Relaxed surfaces of Zr5O16Ba6Pb10Se4S6 (I4/mmm)

Miller indices refer to the conventional cell with roughly a = 4.2 Å, c = 108.1 Å. A slab's termination, or an adsorbate's site, needn't be the most stable one. Unless it was free, the lattice is the bulk crystal's, which may come from another functional.

A (001) slab (6 Ba, 16 O, 10 Pb, 6 S, 4 Se and 5 Zr atoms), relaxed in r2SCAN with the first 39 atoms held:
47
Lattice="4.2351 0 0 0 4.2351 0 0 0 66.9082" pbc="T T F"
Zr 2.118 2.118 12.948
O 2.118 0 12.988
O 0 2.118 12.988
Ba 0 0 15.11
O 2.118 2.118 15.078
O 2.118 0 17.173
O 0 2.118 17.173
Zr 2.118 2.118 17.167
Ba 0 0 19.272
O 2.118 2.118 19.267
O 2.118 0 21.362
O 0 2.118 21.362
Zr 2.118 2.118 21.362
Ba 0 0 23.452
O 2.118 2.118 23.457
O 2.118 0 25.551
O 0 2.118 25.551
Zr 2.118 2.118 25.557
Ba 0 0 27.614
O 2.118 2.118 27.646
O 2.118 0 29.736
O 0 2.118 29.736
Zr 2.118 2.118 29.776
Ba 0 0 31.641
O 2.118 2.118 31.843
Pb 2.118 2.118 34.621
Se 0 0 34.824
S 2.118 2.118 37.696
Pb 0 0 37.836
Pb 2.118 2.118 40.72
S 0 0 40.812
Pb 0 0 43.808
Se 2.118 2.118 43.789
S 0 0 46.859
Pb 2.118 2.118 46.899
Pb 0 0 49.806
S 2.118 2.118 49.846
Se 0 0 52.915
Pb 2.118 2.118 52.897
Se 0 0 7.907
Pb 2.118 2.118 8.336
O 2.118 2.118 10.869
Ba 0 0 11.061
Pb 0 0 56.116
S 2.118 2.118 56.13
S 0 0 58.88
Pb 2.118 2.118 58.897

A (001) slab (6 Ba, 16 O, 10 Pb, 6 S, 4 Se and 5 Zr atoms), relaxed in r2SCAN:
47
Lattice="4.2351 0 0 0 4.2351 0 0 0 66.8742" pbc="T T F"
Pb 0 0 7.968
S 2.118 2.118 8.068
Se 0 0 10.838
Pb 2.118 2.118 10.855
Pb 0 0 14.107
S 2.118 2.118 14.052
Pb 2.118 2.118 16.923
S 0 0 17.023
Se 2.118 2.118 19.994
Pb 0 0 20.213
O 0 0 22.955
Ba 2.118 2.118 23.162
Zr 0 0 25.025
O 2.118 0 25.067
O 0 2.118 25.067
O 0 0 27.154
Ba 2.118 2.118 27.186
Zr 0 0 29.243
O 2.118 0 29.248
O 0 2.118 29.248
O 0 0 31.343
Ba 2.118 2.118 31.347
Zr 0 0 33.437
O 2.118 0 33.437
O 0 2.118 33.437
O 0 0 35.531
Ba 2.118 2.118 35.527
Zr 0 0 37.631
O 2.118 0 37.626
O 0 2.118 37.626
O 0 0 39.72
Ba 2.118 2.118 39.688
Zr 0 0 41.849
O 2.118 0 41.807
O 0 2.118 41.807
Ba 2.118 2.118 43.712
O 0 0 43.92
Pb 0 0 46.662
Se 2.118 2.118 46.88
S 0 0 49.852
Pb 2.118 2.118 49.951
Pb 0 0 52.768
S 2.118 2.118 52.822
Se 0 0 56.036
Pb 2.118 2.118 56.019
S 2.118 2.118 58.806
Pb 0 0 58.906
